Relaxed point defects in Al2TiWFe4 (P4/mmm)

Each is one defect in a periodic cell, named by the atoms that it adds and removes. Nearby atoms may have rearranged, and its site needn't be the most stable one. Unless it was free, the lattice is the bulk crystal's, which may come from another functional.

One Fe vacancy (Al16Fe31Ti8W8), relaxed in r2SCAN:
63
Lattice="0 8.1745 -5.7756 8.1745 0 -5.7756 0 -8.1745 -5.7756" pbc="T T T"
Fe 6.123 -0.025 -15.853
Al 6.165 2.044 -14.46
Al 6.134 -2.045 -14.438
W 4.089 0 -14.438
Fe 6.129 0.003 -13.018
Ti 6.132 -2.038 -11.554
Al 4.081 0.005 -11.551
Ti 6.127 2.044 -11.554
Ti 6.132 6.126 -11.554
Ti 6.206 -6.131 -11.504
Al 0 0.014 -11.536
Fe 4.102 -6.131 -10.084
Fe 2.045 -4.089 -10.087
Fe 6.123 -4.063 -10.078
Fe 0 -2.044 -10.092
Fe 4.087 -2.044 -10.086
Fe 2.052 -0.025 -10.078
Fe 6.129 0.002 -10.087
Fe 4.072 2.044 -10.084
Fe 2.052 4.112 -10.078
Fe 6.129 4.085 -10.087
Fe 4.087 6.131 -10.086
Al 2.048 -6.131 -8.662
W 4.089 -4.087 -8.662
Al 2.04 -2.045 -8.662
Al 6.134 -2.043 -8.662
W 4.086 0 -8.662
W 0 0.058 -8.712
Al 2.009 2.044 -8.684
Al 6.126 2.044 -8.662
W 4.086 4.088 -8.662
Fe 0 -2.015 -7.261
Fe 4.074 -6.131 -7.232
Fe 2.036 -4.091 -7.234
Fe 6.129 -4.09 -7.242
Fe 4.087 -2.044 -7.239
Fe 2.046 0.003 -7.242
Fe 6.139 0.003 -7.234
Fe 0 2.044 -7.236
Fe 4.1 2.044 -7.232
Fe 2.046 4.084 -7.242
Fe 6.139 4.084 -7.234
Fe 4.087 6.131 -7.239
Al 0 -4.102 -5.761
Al 4.081 -4.092 -5.776
Ti 2.042 -2.038 -5.778
Al 0 0.002 -5.784
Al 4.093 0.005 -5.776
Ti 2.047 2.044 -5.779
Al 0 4.085 -5.784
Al 4.093 4.083 -5.776
Ti 2.042 6.126 -5.778
Ti 1.969 -6.131 -5.728
Fe 0 -2.043 -4.316
Fe 2.045 0.002 -4.312
Fe 0 2.044 -4.317
W 0 -4.146 -2.936
Al 2.04 -2.043 -2.887
W 0 -0.001 -2.891
W 0 4.089 -2.891
Fe 0 -2.073 -1.486
Fe 2.036 0.003 -1.458
Fe 0 2.044 -1.505
